Relaxed point defects in Zr3GaO (Cmcm)

Each is one defect in a periodic cell, named by the atoms that it adds and removes. Nearby atoms may have rearranged, and its site needn't be the most stable one. Unless it was free, the lattice is the bulk crystal's, which may come from another functional.

One interstitial O atom (Ga14O15Zr42), relaxed in r2SCAN with the lattice free:
71
Lattice="0 0 8.7317 12.1218 5.6358 0 24.2437 22.5431 0" pbc="T T T"
O 13.855 11.294 0.004
O 17.336 11.282 0.002
O 22.496 16.918 0.002
Zr 6.923 4.149 0.431
Zr 12.132 9.804 0.436
Zr 15.577 9.804 0.436
Zr 17.319 15.416 0.434
Zr 20.786 15.421 0.431
Zr 34.634 26.687 0.434
Zr 25.977 21.001 0.508
Ga 5.19 2.779 2.178
Zr 8.685 6.242 2.178
Zr 12.158 6.243 2.178
Ga 10.398 8.415 2.178
Ga 13.855 8.452 2.178
Zr 13.855 11.914 2.178
Zr 17.335 11.88 2.178
Ga 15.621 14.027 2.178
Ga 19.067 14.048 2.178
Zr 19.024 17.513 2.178
Zr 22.496 17.516 2.178
Ga 24.211 19.663 2.178
Zr 27.673 23.15 2.178
Ga 32.886 25.32 2.178
Zr 25.977 21.001 3.847
Zr 6.923 4.149 3.924
Zr 12.132 9.804 3.92
Zr 15.577 9.804 3.92
Zr 17.319 15.416 3.921
Zr 20.786 15.421 3.924
Zr 34.634 26.687 3.921
O 8.674 5.631 4.362
O 13.855 11.294 4.351
O 17.336 11.282 4.353
O 19.035 16.903 4.362
O 22.496 16.918 4.353
O 24.29 22.508 4.379
O 27.663 22.508 4.379
Zr 1.733 1.599 4.786
Zr 10.434 7.122 4.82
Zr 15.596 12.77 4.789
Zr 19.089 12.752 4.784
Zr 20.742 18.388 4.784
Zr 24.235 18.406 4.789
Zr 29.397 24.03 4.82
Ga 3.519 2.967 6.543
Zr 8.682 5.02 6.543
Ga 12.069 8.603 6.543
Zr 13.855 10.702 6.543
Zr 17.343 10.724 6.543
Ga 17.374 14.064 6.543
Ga 20.799 14.138 6.543
Zr 19.027 16.292 6.543
Zr 22.488 16.36 6.543
Ga 22.457 19.699 6.543
Ga 25.977 19.694 6.543
Zr 24.221 21.822 6.543
Zr 27.732 21.822 6.543
O 25.977 22.968 6.543
Ga 31.154 25.409 6.543
Zr 1.733 1.599 8.301
Zr 10.434 7.122 8.267
Zr 15.596 12.77 8.298
Zr 19.089 12.752 8.303
Zr 20.742 18.388 8.303
Zr 24.235 18.406 8.298
Zr 29.397 24.03 8.267
O 8.674 5.631 8.725
O 19.035 16.903 8.725
O 24.29 22.508 8.708
O 27.663 22.508 8.708
